Relaxed point defects in ScAlCO (P63mc)

Each is one defect in a periodic cell, named by the atoms that it adds and removes. Nearby atoms may have rearranged, and its site needn't be the most stable one. Unless it was free, the lattice is the bulk crystal's, which may come from another functional.

One interstitial Sc atom (Al18C18O18Sc19, charge +3), loosely relaxed in r2SCAN+rVV10:
73
Lattice="9.7178 0 0 4.8589 8.4158 0 0 0 10.1613" pbc="T T T"
Sc 3.231 1.865 0.004
Sc 12.95 7.476 0.039
C 6.548 3.781 1.293
C 9.648 3.783 1.295
C 8.101 6.462 1.292
C 8.098 0.938 1.381
C 4.864 6.543 1.383
C 11.332 6.543 1.389
C 1.658 0.958 1.477
C 4.812 0.964 1.491
C 3.242 3.685 1.492
Al 8.097 2.811 2.149
Al 5.083 2.936 2.078
Al 11.114 2.932 2.077
Al 8.094 8.156 2.075
Al 0.009 0.004 2.204
Al 6.467 0.007 2.204
Al 3.24 5.598 2.204
Al 6.484 5.607 2.151
Al 9.713 5.607 2.156
Sc 3.245 1.87 3.199
O 4.884 2.816 3.916
O 8.099 2.821 3.949
O 11.312 2.806 3.913
O 8.085 8.391 3.911
O 6.484 -0.001 3.999
O 6.494 5.603 3.951
O 9.699 5.6 3.957
O 12.958 5.615 3.998
O 14.572 8.414 3.997
Sc 8.105 0.943 5.036
Sc 4.865 6.551 5.036
Sc 11.344 6.554 5.034
Sc 6.512 3.762 5.065
Sc 9.699 3.758 5.061
Sc 8.103 6.531 5.06
Sc 1.514 0.88 5.236
Sc 4.978 0.882 5.24
Sc 3.247 3.872 5.237
C 3.238 1.867 6.417
C 6.483 1.867 6.488
C 9.709 1.865 6.489
C 4.861 4.678 6.485
C 8.097 4.673 6.466
C 11.332 4.678 6.481
C 6.47 7.474 6.488
C 9.719 7.473 6.483
C 12.956 7.479 6.469
Al 4.866 2.81 7.286
Al 8.1 2.799 7.258
Al 11.33 2.809 7.281
Al 6.475 5.615 7.257
Al 9.722 5.614 7.257
Al 12.954 5.658 7.289
Al 8.097 8.408 7.282
Al 11.378 8.388 7.291
Al 14.535 8.392 7.293
O 8.096 2.779 9.039
O 6.453 5.619 9.038
O 9.742 5.623 9.039
O 3.242 0.02 9.068
O 1.638 2.798 9.067
O 4.839 2.795 9.071
O 12.954 5.613 9.069
O 11.34 8.412 9.072
O 14.571 8.412 9.073
Sc 6.501 1.855 10.082
Sc 9.687 1.854 10.088
Sc 4.856 4.702 10.081
Sc 8.094 4.67 10.055
Sc 11.331 4.7 10.084
Sc 6.45 7.458 10.086
Sc 9.734 7.458 10.084

One interstitial Sc atom (Al18C18O18Sc19, charge +2, atomic moments summing to 0.7 μB), loosely relaxed in r2SCAN+rVV10:
73
Lattice="9.7178 0 0 4.8589 8.4158 0 0 0 10.1613" pbc="T T T"
Sc 3.233 1.868 0.011
Sc 12.951 7.471 0.033
C 6.548 3.783 1.288
C 9.648 3.786 1.288
C 8.1 6.473 1.299
C 8.099 0.938 1.378
C 4.864 6.541 1.378
C 11.333 6.54 1.384
C 1.649 0.958 1.469
C 4.827 0.961 1.479
C 3.243 3.684 1.495
Al 8.097 2.812 2.149
Al 5.093 2.928 2.089
Al 11.103 2.926 2.086
Al 8.097 8.175 2.085
Al 0.006 0.003 2.201
Al 6.472 0.003 2.202
Al 3.24 5.596 2.201
Al 6.484 5.609 2.152
Al 9.712 5.61 2.155
Sc 3.242 1.885 3.208
O 4.929 2.815 3.921
O 8.1 2.814 3.94
O 11.265 2.804 3.918
O 6.498 5.604 3.945
O 8.086 8.389 3.922
O 9.696 5.6 3.95
O 12.957 5.619 3.988
O 4.853 8.405 3.99
O 11.346 8.404 3.993
Sc 8.104 0.948 5.038
Sc 6.502 3.761 5.072
Sc 9.707 3.76 5.067
Sc 4.863 6.542 5.05
Sc 8.104 6.527 5.076
Sc 11.347 6.542 5.051
Sc 1.516 0.884 5.23
Sc 4.974 0.884 5.226
Sc 3.244 3.833 5.171
C 3.237 1.868 6.432
C 6.484 1.866 6.494
C 9.708 1.864 6.495
C 4.862 4.684 6.498
C 8.097 4.685 6.486
C 11.331 4.686 6.494
C 6.47 7.478 6.493
C 9.721 7.478 6.488
C 12.956 7.477 6.475
Al 4.859 2.815 7.28
Al 8.099 2.806 7.255
Al 11.335 2.817 7.277
Al 6.471 5.611 7.258
Al 9.725 5.611 7.257
Al 12.955 5.634 7.278
Al 8.099 8.411 7.281
Al 11.377 8.389 7.289
Al 14.535 8.39 7.291
O 8.095 2.782 9.039
O 6.453 5.628 9.042
O 9.742 5.63 9.042
O 3.242 0.024 9.07
O 1.64 2.798 9.067
O 4.839 2.796 9.07
O 12.953 5.615 9.068
O 11.341 8.411 9.07
O 14.571 8.412 9.071
Sc 6.499 1.851 10.08
Sc 9.688 1.852 10.085
Sc 4.855 4.701 10.075
Sc 8.092 4.675 10.052
Sc 11.329 4.7 10.078
Sc 6.451 7.464 10.09
Sc 9.734 7.465 10.088

One interstitial Al atom (Al19C18O18Sc18, charge +3), relaxed in r2SCAN+rVV10:
73
Lattice="9.7178 0 0 4.8589 8.4158 0 0 0 10.1613" pbc="T T T"
Sc 12.951 7.479 0.029
C 6.546 3.78 1.326
C 9.649 3.782 1.325
C 8.099 6.465 1.324
C 8.098 0.94 1.385
C 4.863 6.545 1.384
C 11.334 6.545 1.388
C 1.675 0.968 1.483
C 4.798 0.972 1.494
C 3.24 3.671 1.493
Al 5.063 2.928 2.084
Al 11.131 2.93 2.083
Al 8.099 8.174 2.082
Al 0.011 0.007 2.207
Al 6.465 0.008 2.208
Al 8.097 2.806 2.169
Al 3.239 5.598 2.208
Al 6.477 5.611 2.168
Al 9.719 5.612 2.169
Al 3.24 1.868 3.041
O 3.236 0.199 3.875
O 1.794 2.701 3.874
O 4.681 2.702 3.876
O 0.008 0.006 3.996
O 6.469 0.006 3.999
O 8.099 2.817 3.964
O 3.239 5.601 3.998
O 6.489 5.608 3.963
O 9.705 5.606 3.965
Sc 8.103 0.937 5.04
Sc 4.859 6.556 5.04
Sc 11.347 6.556 5.037
Sc 6.504 3.76 5.078
Sc 9.708 3.758 5.074
Sc 8.104 6.54 5.071
Sc 1.564 0.909 5.208
Sc 4.923 0.912 5.207
Sc 3.246 3.813 5.204
C 8.095 4.674 6.438
C 3.235 1.867 6.5
C 6.477 1.874 6.475
C 9.713 1.873 6.475
C 4.862 4.672 6.474
C 11.331 4.672 6.473
C 6.478 7.475 6.474
C 9.711 7.477 6.473
C 12.955 7.479 6.475
Al 4.861 2.808 7.294
Al 8.098 2.799 7.255
Al 11.332 2.808 7.294
Al 6.472 5.616 7.253
Al 9.723 5.615 7.251
Al 12.955 5.644 7.284
Al 8.096 8.412 7.294
Al 11.364 8.399 7.284
Al 14.547 8.4 7.283
O 8.095 2.789 9.041
O 6.463 5.616 9.04
O 9.731 5.619 9.039
O 0.004 0.003 9.071
O 6.472 0.003 9.072
O 4.858 2.806 9.081
O 11.336 2.808 9.082
O 3.237 5.605 9.072
O 8.098 8.414 9.081
Sc 3.232 1.866 10.145
Sc 6.499 1.857 10.092
Sc 9.687 1.855 10.098
Sc 4.858 4.7 10.089
Sc 8.093 4.671 10.077
Sc 11.326 4.7 10.088
Sc 6.45 7.461 10.096
Sc 9.733 7.459 10.089

O in place of one Sc atom (Al18C18O19Sc17, charge +1), loosely relaxed in r2SCAN+rVV10:
72
Lattice="9.7178 0 0 4.8589 8.4158 0 0 0 10.1613" pbc="T T T"
O 9.766 3.368 0.387
C 4.863 0.895 1.414
C 3.23 3.736 1.421
C 6.475 3.733 1.403
C 4.867 6.542 1.404
C 8.134 6.454 1.398
C 11.346 6.506 1.412
C 1.705 0.86 1.479
C 8.028 0.875 1.493
C 9.573 3.711 1.595
Al 9.718 0.044 2.193
Al 4.845 2.754 2.203
Al 3.252 5.607 2.208
Al 6.468 5.598 2.203
Al 8.136 8.35 2.235
Al 11.281 8.37 2.248
Al 1.86 2.601 2.283
Al 7.882 2.64 2.3
Al 9.746 5.753 2.279
O 4.854 2.784 3.985
O 8.072 2.791 4.038
O 11.323 2.791 4
O 3.241 5.589 3.99
O 6.481 5.583 3.986
O 9.718 5.573 4.015
O 4.861 8.405 3.992
O 8.131 8.355 4.011
O 11.303 8.364 4.022
Sc 1.625 0.9 5.09
Sc 4.861 0.917 5.098
Sc 8.096 0.904 5.087
Sc 3.247 3.735 5.099
Sc 6.471 3.73 5.108
Sc 9.717 3.718 5.117
Sc 4.862 6.547 5.051
Sc 8.094 6.519 5.099
Sc 11.35 6.522 5.103
C 3.242 1.835 6.457
C 6.467 1.836 6.466
C 9.718 1.85 6.496
C 4.851 4.649 6.497
C 8.09 4.661 6.496
C 11.333 4.659 6.473
C 6.476 7.459 6.458
C 9.716 7.454 6.508
C 12.957 7.46 6.462
Al 1.633 2.781 7.273
Al 4.856 2.774 7.292
Al 8.089 2.771 7.274
Al 3.245 5.604 7.269
Al 6.46 5.609 7.263
Al 9.721 5.593 7.273
Al 4.861 8.402 7.287
Al 8.094 8.389 7.27
Al 11.344 8.393 7.269
O 1.957 2.95 8.974
O 7.815 2.912 8.99
O 4.864 8.213 9.029
O 4.866 2.774 9.089
O 3.25 5.63 9.066
O 6.451 5.63 9.061
O 9.727 5.608 9.073
O 8.093 8.384 9.07
O 11.354 8.389 9.068
Sc 8.013 4.667 9.957
Sc 11.415 4.658 10.029
Sc 3.187 1.837 10.075
Sc 6.531 1.841 10.083
Sc 4.847 4.675 10.093
Sc 9.731 7.467 10.089
Sc 6.412 7.556 10.138
Sc 13.03 7.552 10.127

O in place of one Sc atom (Al18C18O19Sc17, charge -1, atomic moments summing to 1.3 μB), loosely relaxed in r2SCAN+rVV10:
72
Lattice="9.7178 0 0 4.8589 8.4158 0 0 0 10.1613" pbc="T T T"
C 7.838 0.801 1.246
C 4.863 0.943 1.37
C 3.256 3.75 1.389
C 6.511 3.716 1.402
C 11.346 6.544 1.371
C 4.856 6.59 1.405
C 8.122 6.56 1.383
C 1.725 0.909 1.457
C 9.748 3.842 1.457
Al 11.284 2.773 2.141
Al 4.871 2.799 2.17
Al 6.514 5.632 2.16
Al 9.724 5.649 2.189
Al 12.959 5.626 2.167
Al 11.122 8.293 2.187
Al 8.137 8.404 2.191
O 8.607 1.216 2.257
Al 8.199 3.058 2.264
Al 5.14 8.374 2.274
O 6.514 0.021 3.933
O 1.629 2.812 3.962
O 4.886 2.816 3.965
O 8.101 2.919 4.035
O 3.263 5.628 3.962
O 6.5 5.62 3.957
O 9.744 5.673 3.986
O 4.962 8.358 4.043
O 8.166 8.407 3.988
Sc 8.148 0.968 5.029
Sc 3.254 3.754 5.016
Sc 1.673 0.955 5.065
Sc 4.892 0.964 5.06
Sc 6.502 3.774 5.09
Sc 9.758 3.78 5.064
Sc 4.9 6.547 5.092
Sc 8.125 6.562 5.068
Sc 11.376 6.564 5.059
C 3.265 1.878 6.431
C 6.499 1.876 6.444
C 11.357 4.693 6.429
C 12.978 7.494 6.439
C 9.743 1.884 6.452
C 4.882 4.685 6.477
C 8.121 4.698 6.469
C 6.511 7.488 6.468
C 9.745 7.494 6.471
Al 3.263 0.015 7.25
Al 6.506 0.013 7.232
Al 4.862 2.819 7.249
Al 3.254 5.607 7.245
Al 0.024 0.021 7.266
Al 1.646 2.822 7.263
Al 8.128 2.815 7.266
Al 6.51 5.63 7.294
Al 9.743 5.622 7.253
O 3.247 0.02 9.034
O 6.483 0.001 9.023
O 4.838 2.821 9.037
O 1.813 2.919 8.994
O 7.921 2.898 9
O 3.24 5.588 9.033
O 9.74 5.606 9.037
O 4.847 8.213 9
O 6.492 5.62 9.079
Sc 6.447 1.918 9.996
Sc 12.981 7.429 10
Sc 3.141 1.88 10.148
Sc 8.154 4.61 10.112
Sc 11.302 4.585 10.149
Sc 4.855 4.676 10.139
Sc 9.686 7.465 10.1
Sc 6.45 7.565 10.111

O in place of one Sc atom (Al18C18O19Sc17, charge -3), loosely relaxed in r2SCAN+rVV10:
72
Lattice="9.7178 0 0 4.8589 8.4158 0 0 0 10.1613" pbc="T T T"
Sc 6.54 1.872 0.022
Sc 8.122 4.608 0.029
Sc 11.292 4.627 0.021
Sc 9.71 7.485 0.03
Sc 12.976 7.547 0.021
O 1.248 1.102 0.247
C 4.842 0.933 1.42
C 6.468 3.746 1.414
C 3.224 3.759 1.436
C 4.845 6.569 1.436
C 8.097 6.561 1.418
C 11.311 6.562 1.433
C 8.024 0.903 1.508
C 9.704 3.827 1.511
C 1.63 0.949 1.682
Al 6.442 0.004 2.211
Al 9.643 0.06 2.218
Al 4.845 2.803 2.187
Al 8.171 2.761 2.152
Al 11.26 2.87 2.226
Al 6.472 5.626 2.178
Al 9.699 5.643 2.216
Al 12.934 5.635 2.187
Al 8.139 8.389 2.212
O 3.214 0.014 3.999
O 6.412 0 4.011
O 9.689 0.002 4.027
O 4.843 2.82 3.994
O 8.079 2.818 3.987
O 11.326 2.833 4.03
O 6.462 5.616 3.984
O 12.944 5.62 3.989
O 9.684 5.665 4.015
Sc 8.066 0.951 5.045
Sc 1.606 0.955 5.085
Sc 4.842 0.958 5.081
Sc 3.223 3.764 5.075
Sc 6.481 3.754 5.064
Sc 9.696 3.773 5.052
Sc 4.845 6.563 5.067
Sc 8.075 6.564 5.077
Sc 11.319 6.565 5.07
C 3.224 1.87 6.449
C 11.307 4.705 6.427
C 6.471 7.49 6.448
C 12.918 7.489 6.417
C 6.452 1.878 6.456
C 9.698 1.877 6.5
C 4.836 4.685 6.499
C 8.079 4.691 6.456
C 9.695 7.489 6.486
Al 3.228 0.008 7.283
Al 6.464 0.01 7.272
Al 4.835 2.809 7.301
Al 8.078 2.816 7.291
Al 11.327 2.841 7.266
Al 6.463 5.627 7.293
Al 9.7 5.619 7.281
Al 12.924 5.634 7.296
Al 14.542 8.402 7.261
O 1.944 3.09 8.935
O 4.769 7.959 8.919
O 7.88 2.926 9.016
O 6.478 0.013 9.054
O 4.846 2.789 9.079
O 6.487 5.616 9.07
O 9.707 5.606 9.062
O 12.909 5.635 9.076
O 8.14 8.395 9.054
Sc 4.823 4.678 10.128
Sc 6.406 7.53 10.141
Sc 3.117 1.885 10.155

O in place of one Sc atom (Al18C18O19Sc17, charge -5), loosely relaxed in r2SCAN+rVV10:
72
Lattice="9.7178 0 0 4.8589 8.4158 0 0 0 10.1613" pbc="T T T"
Sc 6.522 1.873 0.047
Sc 4.808 4.693 0.003
Sc 8.111 4.628 0.058
Sc 11.284 4.677 0.122
Sc 12.919 7.515 0.121
Sc 9.728 7.469 0.154
C 6.451 3.756 1.423
C 1.653 0.913 1.475
C 4.842 0.939 1.464
C 8.013 0.919 1.54
C 3.218 3.75 1.455
C 9.687 3.822 1.532
C 4.84 6.563 1.455
C 8.087 6.557 1.468
C 11.313 6.557 1.538
Al 3.224 0.01 2.208
Al 9.702 0.093 2.152
Al 4.814 2.797 2.198
Al 8.146 2.776 2.184
Al 11.256 2.775 2.154
Al 12.951 5.617 2.245
Al 6.46 5.654 2.195
Al 6.442 0.026 2.279
Al 9.675 5.628 2.284
O 9.7 0.016 3.992
O 4.847 2.831 4.007
O 8.054 2.83 4.008
O 11.317 2.817 3.992
O 6.449 5.608 4.003
O 12.949 5.613 4.032
O 8.104 8.414 4.018
O 6.418 0.008 4.062
O 9.681 5.652 4.064
Sc 1.612 0.95 5.01
Sc 4.832 0.947 5.141
Sc 8.09 0.937 5.119
Sc 3.193 3.76 5.133
Sc 6.469 3.762 5.061
Sc 9.719 3.759 5.127
Sc 4.83 6.597 5.135
Sc 8.083 6.582 5.148
Sc 11.32 6.565 5.128
C 3.247 1.896 6.416
C 9.653 1.902 6.439
C 6.456 7.456 6.414
C 6.449 1.879 6.497
C 4.826 4.694 6.538
C 8.073 4.694 6.499
C 11.302 4.685 6.473
C 9.678 7.498 6.526
C 12.925 7.499 6.466
Al 6.457 0.003 7.326
Al 4.84 2.821 7.304
Al 8.059 2.827 7.306
Al 6.455 5.621 7.307
Al 9.704 5.626 7.33
Al 12.91 5.639 7.349
Al 0.144 0.117 7.415
Al 3.077 0.095 7.394
Al 1.591 2.626 7.404
O 1.617 0.927 8.388
O 7.886 2.924 9.038
O 1.932 3.25 8.999
O 4.62 7.913 9.001
O 6.482 0.009 9.109
O 4.827 2.785 9.084
O 6.479 5.649 9.085
O 9.71 5.604 9.112
O 12.892 5.645 9.129
O 8.375 8.269 9.119
Sc 3.03 1.847 10.011
Sc 6.391 7.664 10.025

O in place of one Sc atom (Al18C18O19Sc17, charge -2, atomic moments summing to 0.6 μB), loosely relaxed in r2SCAN+rVV10:
72
Lattice="9.7178 0 0 4.8589 8.4158 0 0 0 10.1613" pbc="T T T"
Sc 8.124 4.609 0.017
Sc 11.283 4.622 0.011
Sc 9.702 7.471 0.007
O 1.343 1.15 0.279
C 4.811 0.94 1.424
C 3.213 3.732 1.425
C 6.463 3.742 1.411
C 4.838 6.555 1.434
C 8.09 6.556 1.409
C 11.306 6.558 1.431
C 8.01 0.905 1.508
C 9.696 3.822 1.498
C 1.592 0.938 1.671
Al 4.837 2.809 2.192
Al 8.153 2.773 2.165
Al 11.237 2.875 2.234
Al 6.469 5.613 2.184
Al 9.691 5.638 2.217
Al 12.919 5.617 2.188
Al 8.129 8.347 2.233
Al 11.281 8.4 2.223
Al 14.431 8.403 2.249
O 3.205 0.007 4.005
O 6.414 -0.001 4.012
O 9.7 0 4.03
O 4.842 2.819 3.991
O 8.077 2.814 3.99
O 11.322 2.828 4.029
O 6.46 5.618 3.983
O 12.944 5.618 3.984
O 9.681 5.663 4.012
Sc 1.607 0.955 5.103
Sc 4.841 0.958 5.082
Sc 8.065 0.952 5.064
Sc 3.226 3.765 5.07
Sc 6.478 3.756 5.062
Sc 9.696 3.775 5.056
Sc 4.844 6.555 5.086
Sc 8.073 6.558 5.087
Sc 11.321 6.561 5.073
C 11.308 4.702 6.425
C 12.923 7.488 6.435
C 3.229 1.872 6.454
C 6.457 1.878 6.455
C 9.699 1.878 6.5
C 4.836 4.687 6.5
C 8.077 4.688 6.459
C 6.466 7.489 6.462
C 9.696 7.487 6.485
Al 3.23 0.005 7.278
Al 6.461 0.011 7.271
Al 4.846 2.815 7.283
Al 8.082 2.817 7.291
Al 11.328 2.842 7.26
Al 6.465 5.625 7.294
Al 9.7 5.616 7.274
Al 12.921 5.627 7.294
Al 14.544 8.41 7.279
O 1.966 3.098 8.925
O 7.896 2.922 9.02
O 4.777 8.03 8.962
O 6.468 0.018 9.059
O 4.878 2.806 9.066
O 6.484 5.63 9.076
O 9.705 5.606 9.059
O 12.916 5.642 9.079
O 8.149 8.398 9.052
Sc 3.213 1.934 10.068
Sc 4.845 4.703 10.117
Sc 6.415 7.548 10.137
Sc 6.562 1.889 10.159
Sc 12.955 7.533 10.15

O in place of one Sc atom (Al18C18O19Sc17, charge -4, atomic moments summing to 0.6 μB), loosely relaxed in r2SCAN+rVV10:
72
Lattice="9.7178 0 0 4.8589 8.4158 0 0 0 10.1613" pbc="T T T"
Sc 6.517 1.89 0.011
Sc 8.106 4.632 0.026
Sc 11.293 4.679 0.102
Sc 9.736 7.46 0.124
Sc 12.926 7.501 0.093
C 6.448 3.758 1.42
C 1.652 0.918 1.472
C 4.845 0.945 1.474
C 8.022 0.927 1.524
C 3.219 3.751 1.452
C 9.689 3.82 1.523
C 4.839 6.562 1.455
C 8.092 6.559 1.459
C 11.324 6.558 1.546
Al 9.702 0.058 2.179
Al 4.807 2.802 2.21
Al 8.118 2.794 2.197
Al 11.252 2.775 2.161
Al 6.457 5.649 2.2
Al 8.072 8.403 2.221
Al 6.423 0.009 2.293
Al 9.659 5.626 2.291
Al 12.952 5.604 2.259
O 9.695 0.014 4
O 4.848 2.832 4.012
O 8.049 2.829 4.007
O 11.313 2.816 3.989
O 6.451 5.606 4.002
O 12.951 5.613 4.039
O 8.101 8.412 4.02
O 6.429 0.014 4.063
O 9.68 5.651 4.062
Sc 1.612 0.952 5.017
Sc 4.828 0.946 5.146
Sc 8.091 0.942 5.137
Sc 3.19 3.756 5.135
Sc 6.469 3.762 5.071
Sc 9.718 3.76 5.131
Sc 4.833 6.594 5.144
Sc 11.32 6.563 5.133
Sc 8.084 6.582 5.155
C 3.245 1.896 6.421
C 9.656 1.906 6.438
C 6.458 7.459 6.421
C 6.446 1.878 6.507
C 4.825 4.691 6.546
C 8.073 4.694 6.508
C 11.3 4.683 6.475
C 9.68 7.498 6.531
C 12.926 7.5 6.474
Al 6.456 0.002 7.327
Al 4.835 2.819 7.304
Al 8.063 2.825 7.302
Al 6.455 5.624 7.303
Al 9.706 5.626 7.326
Al 12.909 5.637 7.343
Al 0.142 0.122 7.407
Al 3.084 0.096 7.39
Al 1.589 2.629 7.402
O 1.618 0.926 8.394
O 7.899 2.917 9.04
O 1.94 3.252 8.998
O 4.62 7.926 8.999
O 6.48 0.007 9.116
O 4.828 2.788 9.09
O 9.714 5.607 9.116
O 12.893 5.646 9.13
O 6.482 5.655 9.088
O 8.38 8.282 9.124
Sc 3.033 1.853 9.986
Sc 6.398 7.673 9.989
Sc 4.814 4.7 10.145

O in place of one Al atom (Al17C18O19Sc18, charge -1), loosely relaxed in r2SCAN+rVV10:
72
Lattice="9.7178 0 0 4.8589 8.4158 0 0 0 10.1613" pbc="T T T"
Sc 11.337 4.686 0
Sc 9.709 7.502 0.021
Sc 9.725 1.844 0.081
Sc 6.435 7.538 0.08
Sc 12.98 7.534 0.064
C 1.776 1.039 1.337
C 4.868 0.945 1.397
C 7.956 1.027 1.357
C 6.48 3.744 1.394
C 3.25 3.751 1.401
C 9.724 3.759 1.431
C 4.838 6.417 1.413
C 8.086 6.557 1.447
C 11.349 6.556 1.445
O 4.854 7.793 1.545
Al 3.247 0.034 2.211
Al 6.466 0.024 2.216
Al 1.632 2.809 2.209
Al 4.859 2.802 2.196
Al 8.113 2.813 2.216
Al 6.537 5.548 2.242
Al 12.903 5.545 2.245
Al 9.717 5.618 2.227
O 3.256 0.016 4
O 6.46 0.013 4.004
O 4.861 2.811 3.996
O 8.092 2.828 3.999
O 11.348 2.825 3.998
O 6.491 5.598 4.013
O 9.717 5.618 4.013
O 12.94 5.597 4.018
O 9.716 0.001 4.188
Sc 1.578 0.921 5.025
Sc 8.146 0.923 5.03
Sc 4.863 6.602 5.047
Sc 4.864 0.95 5.106
Sc 3.243 3.747 5.114
Sc 6.486 3.747 5.12
Sc 9.724 3.748 5.095
Sc 8.102 6.566 5.1
Sc 11.342 6.565 5.1
C 3.24 1.877 6.521
C 6.477 1.878 6.519
C 9.717 1.885 6.502
C 4.859 4.679 6.508
C 8.1 4.681 6.497
C 11.333 4.681 6.496
C 6.486 7.482 6.504
C 9.715 7.487 6.495
C 12.948 7.484 6.503
Al 3.227 0.004 7.291
Al 6.487 0.004 7.288
Al 9.719 0.01 7.283
Al 4.858 2.816 7.281
Al 8.111 2.803 7.287
Al 11.326 2.804 7.286
Al 6.477 5.629 7.289
Al 9.718 5.62 7.293
Al 12.958 5.627 7.285
O 9.715 0.012 9.075
O 4.865 2.83 9.065
O 8.119 2.828 9.081
O 11.317 2.836 9.078
O 6.498 5.617 9.076
O 9.72 5.629 9.087
O 12.937 5.621 9.073
O 8.1 8.398 9.082
O 11.329 8.4 9.079
Sc 3.234 1.887 10.09
Sc 6.467 1.888 10.084
Sc 4.851 4.703 10.118
Sc 8.094 4.688 10.147

O in place of one Al atom (Al17C18O19Sc18, charge -3), loosely relaxed in r2SCAN+rVV10:
72
Lattice="9.7178 0 0 4.8589 8.4158 0 0 0 10.1613" pbc="T T T"
Sc 8.064 4.66 0.049
Sc 11.34 4.672 0.009
Sc 9.713 7.485 0.01
Sc 9.713 1.788 0.154
Sc 6.402 7.516 0.16
Sc 13.036 7.527 0.198
C 7.871 1.016 1.325
C 4.819 6.309 1.325
C 4.842 0.934 1.417
C 1.796 1.034 1.401
C 3.23 3.727 1.414
C 6.483 3.743 1.393
O 0.582 0.346 1.528
C 9.708 3.721 1.467
C 8.079 6.545 1.47
C 11.315 6.533 1.45
Al 6.464 0.027 2.197
Al 4.865 2.809 2.181
Al 8.045 2.762 2.197
Al 1.657 2.87 2.22
Al 3.256 5.587 2.195
Al 6.415 5.587 2.197
Al 9.704 5.602 2.222
Al 8.173 8.415 2.224
O 4.857 2.805 3.994
O 8.071 2.816 4
O 11.339 2.817 4.009
O 6.473 5.581 4
O 9.706 5.602 4.017
O 12.935 5.581 4.001
O 8.109 8.411 4.013
O 11.301 8.41 4.004
O 0.007 0.004 4.189
Sc 1.582 0.917 5.04
Sc 8.137 0.912 5.006
Sc 4.857 6.594 5.008
Sc 4.86 0.939 5.105
Sc 3.238 3.743 5.104
Sc 6.476 3.74 5.109
Sc 9.709 3.734 5.085
Sc 8.087 6.543 5.085
Sc 11.338 6.547 5.078
C 3.23 1.863 6.494
C 6.467 1.865 6.509
C 9.709 1.875 6.492
C 4.849 4.667 6.507
C 8.091 4.668 6.486
C 11.325 4.672 6.482
C 6.481 7.469 6.491
C 9.71 7.47 6.481
C 12.944 7.473 6.479
Al 4.841 2.795 7.289
Al 8.104 2.791 7.293
Al 11.321 2.796 7.29
Al 6.47 5.621 7.29
Al 9.709 5.606 7.293
Al 12.949 5.624 7.287
Al 8.083 8.406 7.291
Al 11.344 8.403 7.29
Al 14.569 8.411 7.287
O 4.806 2.775 9.05
O 0.005 0.002 9.067
O 8.117 2.825 9.071
O 11.319 2.836 9.061
O 6.505 5.615 9.067
O 9.709 5.606 9.079
O 12.91 5.615 9.06
O 8.114 8.384 9.063
O 11.319 8.372 9.064
Sc 6.485 1.856 10.109
Sc 4.848 4.693 10.111
Sc 3.228 1.865 10.155

O in place of one Al atom (Al17C18O19Sc18, charge -2, atomic moments summing to 0.7 μB), loosely relaxed in r2SCAN+rVV10:
72
Lattice="9.7178 0 0 4.8589 8.4158 0 0 0 10.1613" pbc="T T T"
Sc 11.343 4.678 0.006
Sc 9.71 7.506 0.031
Sc 9.737 1.814 0.131
Sc 6.415 7.526 0.125
Sc 13.008 7.515 0.118
C 1.784 1.071 1.326
C 7.933 1.059 1.342
C 4.865 0.943 1.402
C 6.48 3.746 1.399
C 3.248 3.754 1.408
C 9.724 3.764 1.438
C 4.846 6.364 1.401
C 8.089 6.563 1.459
C 11.345 6.561 1.458
O 4.857 7.749 1.538
Al 6.468 0.04 2.21
Al 3.234 0.054 2.202
Al 1.644 2.808 2.199
Al 4.857 2.803 2.192
Al 8.095 2.82 2.205
Al 6.523 5.548 2.226
Al 12.911 5.544 2.229
Al 9.716 5.626 2.225
O 3.256 0.021 4
O 6.462 0.019 4.005
O 4.862 2.812 3.999
O 8.09 2.831 3.997
O 11.348 2.832 3.997
O 6.491 5.599 4.007
O 9.717 5.621 4.016
O 12.943 5.601 4.011
O 9.713 0.001 4.191
Sc 1.579 0.926 5.015
Sc 8.144 0.928 5.028
Sc 4.863 6.599 5.043
Sc 4.864 0.952 5.108
Sc 9.723 3.75 5.089
Sc 3.242 3.752 5.109
Sc 6.488 3.751 5.116
Sc 8.1 6.568 5.091
Sc 11.344 6.567 5.093
C 3.241 1.88 6.514
C 6.476 1.88 6.516
C 9.717 1.886 6.494
C 4.86 4.68 6.498
C 8.102 4.683 6.491
C 11.331 4.684 6.486
C 6.485 7.483 6.495
C 9.716 7.487 6.489
C 12.949 7.485 6.494
Al 3.225 0.004 7.291
Al 6.49 0.003 7.293
Al 9.719 0.011 7.287
Al 4.858 2.82 7.288
Al 8.112 2.805 7.29
Al 11.325 2.806 7.284
Al 6.478 5.63 7.289
Al 9.719 5.622 7.294
Al 12.958 5.628 7.284
O 9.715 0.001 9.072
O 4.865 2.842 9.059
O 8.123 2.832 9.074
O 11.314 2.842 9.066
O 6.505 5.614 9.067
O 9.721 5.628 9.084
O 12.93 5.612 9.061
O 8.101 8.393 9.076
O 11.331 8.393 9.077
Sc 3.223 1.877 10.101
Sc 6.481 1.879 10.105
Sc 4.851 4.696 10.146
Sc 8.091 4.681 10.157
